Relaxed surfaces of MnZnGe (P4/nmm)

Miller indices refer to the conventional cell with roughly a = 3.8 Å, c = 6.1 Å. A slab's termination, or an adsorbate's site, needn't be the most stable one. Unless it was free, the lattice is the bulk crystal's, which may come from another functional.

A (100) slab (8 Ge, 8 Mn and 8 Zn atoms), relaxed in RPBE:
24
Lattice="3.9293 0 0 0 6.1411 0 0 0 28.0849" pbc="T T F"
Ge 2.947 1.512 6.941
Mn 0.982 6.108 7.144
Zn 2.947 4.008 7.389
Zn 0.982 1.892 9.018
Mn 2.947 6.093 9.111
Ge 0.982 4.445 9.219
Ge 2.947 1.673 11.032
Mn 0.982 0.01 11.099
Zn 2.947 4.218 11.176
Mn 2.947 0.053 13.046
Zn 0.982 1.967 12.994
Ge 0.982 4.526 13.121
Mn 0.982 0.104 15.039
Ge 2.947 1.772 14.964
Zn 2.947 4.331 15.091
Zn 0.982 2.079 16.909
Mn 2.947 0.146 16.985
Ge 0.982 4.625 17.052
Ge 2.947 1.852 18.866
Mn 0.982 0.204 18.974
Zn 2.947 4.405 19.066
Zn 0.982 2.288 20.697
Mn 2.947 0.188 20.941
Ge 0.982 4.784 21.144

A (100) slab with H added as an adsorbate (16 Ge, 1 H, 16 Mn and 16 Zn atoms, net moment 0.4 μB), relaxed in RPBE with the first 24 atoms held:
49
Lattice="3.9293 6.1411 0 -3.9293 6.1411 0 0 0 28.0849" pbc="T T F"
Ge -0.982 7.653 5.691
Ge 2.947 7.653 5.691
Mn -2.947 6.108 5.894
Mn 0.982 6.108 5.894
Zn -0.982 4.008 6.139
Zn -0.982 10.149 6.139
Zn 0.982 1.892 7.768
Zn 0.982 8.033 7.768
Mn -0.982 6.093 7.861
Mn 2.947 6.093 7.861
Ge 0.982 4.445 7.969
Ge 0.982 10.586 7.969
Ge -0.982 1.673 9.782
Mn -2.947 6.152 9.849
Mn 0.982 6.152 9.849
Ge -0.982 7.814 9.782
Zn -0.982 4.218 9.926
Zn -0.982 10.36 9.926
Zn 0.982 1.967 11.744
Zn 0.982 8.108 11.744
Mn -0.982 6.194 11.796
Mn 2.947 6.194 11.796
Ge 0.982 4.526 11.871
Ge 0.982 10.667 11.871
Ge -0.978 1.765 13.726
Ge -0.985 7.91 13.717
Zn -0.984 4.325 13.834
Mn -2.948 6.244 13.79
Mn 0.981 6.246 13.779
Zn -0.984 10.469 13.842
Zn 0.981 2.081 15.669
Mn -0.994 6.277 15.721
Zn 1.003 8.208 15.672
Ge 0.972 4.629 15.789
Mn 2.947 6.288 15.755
Ge 0.978 10.747 15.786
Ge -0.967 7.96 17.585
Ge -0.917 1.887 17.694
Mn -2.959 6.335 17.686
Mn 1.008 6.348 17.716
Zn -0.989 4.434 17.828
Zn -1.007 10.511 17.79
Zn 0.961 8.455 19.44
Zn 1.219 2.137 19.673
Mn -0.876 6.35 19.696
Mn 2.862 6.28 19.67
Ge 0.944 4.669 19.826
Ge -2.918 4.848 19.84
H -1.455 7.572 20.769

A (100) slab with H added as an adsorbate (16 Ge, 1 H, 16 Mn and 16 Zn atoms, net moment 1 μB), relaxed in RPBE with the first 24 atoms held:
49
Lattice="3.9293 6.1411 0 -3.9293 6.1411 0 0 0 28.0849" pbc="T T F"
Ge -0.982 7.653 5.691
Ge 2.947 7.653 5.691
Mn -2.947 6.108 5.894
Mn 0.982 6.108 5.894
Zn -0.982 4.008 6.139
Zn -0.982 10.149 6.139
Zn 0.982 1.892 7.768
Zn 0.982 8.033 7.768
Mn -0.982 6.093 7.861
Mn 2.947 6.093 7.861
Ge 0.982 4.445 7.969
Ge 0.982 10.586 7.969
Ge -0.982 1.673 9.782
Mn -2.947 6.152 9.849
Mn 0.982 6.152 9.849
Ge -0.982 7.814 9.782
Zn -0.982 4.218 9.926
Zn -0.982 10.36 9.926
Zn 0.982 1.967 11.744
Zn 0.982 8.108 11.744
Mn -0.982 6.194 11.796
Mn 2.947 6.194 11.796
Ge 0.982 4.526 11.871
Ge 0.982 10.667 11.871
Ge -0.98 1.773 13.717
Ge -0.984 7.905 13.719
Zn -0.986 4.328 13.837
Mn -2.949 6.243 13.794
Mn 0.984 6.244 13.782
Zn -0.981 10.465 13.836
Zn 0.996 2.071 15.692
Mn -0.99 6.28 15.747
Mn 2.952 6.286 15.717
Zn 0.98 8.206 15.669
Ge -2.95 4.611 15.807
Ge 0.974 4.631 15.79
Ge -0.961 1.82 17.615
Mn 0.989 6.345 17.736
Ge -0.958 7.976 17.666
Zn -1.015 10.537 17.708
Zn -0.963 4.374 17.8
Mn -2.926 6.299 17.755
Zn 0.98 2.171 19.517
Zn 1.072 8.4 19.522
Mn 2.922 6.268 19.631
Mn -0.848 6.3 19.659
Ge 1.034 4.69 19.835
Ge -2.946 4.789 19.904
H -1.519 5.257 20.871

A (100) slab with N added as an adsorbate (16 Ge, 16 Mn, 1 N and 16 Zn atoms, net moment 2 μB), relaxed in RPBE with the first 24 atoms held:
49
Lattice="3.9293 6.1411 0 -3.9293 6.1411 0 0 0 28.0849" pbc="T T F"
Ge -0.982 7.653 5.691
Ge 2.947 7.653 5.691
Mn -2.947 6.108 5.894
Mn 0.982 6.108 5.894
Zn -0.982 4.008 6.139
Zn -0.982 10.149 6.139
Zn 0.982 1.892 7.768
Zn 0.982 8.033 7.768
Mn -0.982 6.093 7.861
Mn 2.947 6.093 7.861
Ge 0.982 4.445 7.969
Ge 0.982 10.586 7.969
Ge -0.982 1.673 9.782
Mn -2.947 6.152 9.849
Mn 0.982 6.152 9.849
Ge -0.982 7.814 9.782
Zn -0.982 4.218 9.926
Zn -0.982 10.36 9.926
Zn 0.982 1.967 11.744
Zn 0.982 8.108 11.744
Mn -0.982 6.194 11.796
Mn 2.947 6.194 11.796
Ge 0.982 4.526 11.871
Ge 0.982 10.667 11.871
Ge -0.983 1.767 13.722
Ge -0.982 7.908 13.722
Zn -0.987 4.327 13.83
Mn -2.947 6.247 13.778
Mn 0.982 6.24 13.79
Zn -0.978 10.468 13.83
Zn 0.982 2.047 15.685
Zn 0.982 8.215 15.672
Ge -2.947 4.613 15.775
Ge 0.982 4.594 15.778
Mn -0.978 6.289 15.751
Mn 2.942 6.289 15.751
Ge -1.002 1.858 17.661
Mn -2.947 6.29 17.709
Mn 0.982 6.306 17.691
Ge -0.963 7.999 17.661
Zn -0.942 4.389 17.756
Zn -1.022 10.53 17.756
Zn 0.982 2.398 19.524
Mn -1.085 6.31 19.567
Mn 3.05 6.31 19.567
Ge 0.982 10.571 19.644
Zn 0.982 7.964 19.768
Ge 0.982 4.897 19.885
N -2.947 6.419 19.957

A (100) slab (16 Ge, 16 Mn and 16 Zn atoms), relaxed in RPBE with the first 24 atoms held:
48
Lattice="3.9293 6.1411 0 -3.9293 6.1411 0 0 0 28.0849" pbc="T T F"
Ge -0.982 7.653 5.691
Ge 2.947 7.653 5.691
Mn -2.947 6.108 5.894
Mn 0.982 6.108 5.894
Zn -0.982 4.008 6.139
Zn -0.982 10.149 6.139
Zn 0.982 1.892 7.768
Zn 0.982 8.033 7.768
Mn -0.982 6.093 7.861
Mn 2.947 6.093 7.861
Ge 0.982 4.445 7.969
Ge 0.982 10.586 7.969
Ge -0.982 1.673 9.782
Mn -2.947 6.152 9.849
Mn 0.982 6.152 9.849
Ge -0.982 7.814 9.782
Zn -0.982 4.218 9.926
Zn -0.982 10.36 9.926
Zn 0.982 1.967 11.744
Zn 0.982 8.108 11.744
Mn -0.982 6.194 11.796
Mn 2.947 6.194 11.796
Ge 0.982 4.526 11.871
Ge 0.982 10.667 11.871
Ge -0.983 1.767 13.718
Ge -0.982 7.908 13.718
Zn -0.983 4.328 13.841
Mn -2.947 6.243 13.788
Mn 0.982 6.243 13.79
Zn -0.982 10.469 13.841
Zn 0.982 2.074 15.666
Mn -0.98 6.283 15.737
Mn 2.945 6.283 15.737
Zn 0.982 8.218 15.662
Ge -2.947 4.623 15.8
Ge 0.982 4.619 15.799
Ge -0.986 1.844 17.618
Ge -0.979 7.985 17.618
Mn -2.947 6.342 17.727
Mn 0.982 6.335 17.725
Zn -0.989 4.398 17.814
Zn -0.975 10.539 17.814
Zn 0.982 2.288 19.443
Zn 0.982 8.408 19.462
Mn -0.993 6.32 19.691
Mn 2.958 6.32 19.691
Ge -2.947 4.767 19.887
Ge 0.982 4.785 19.892
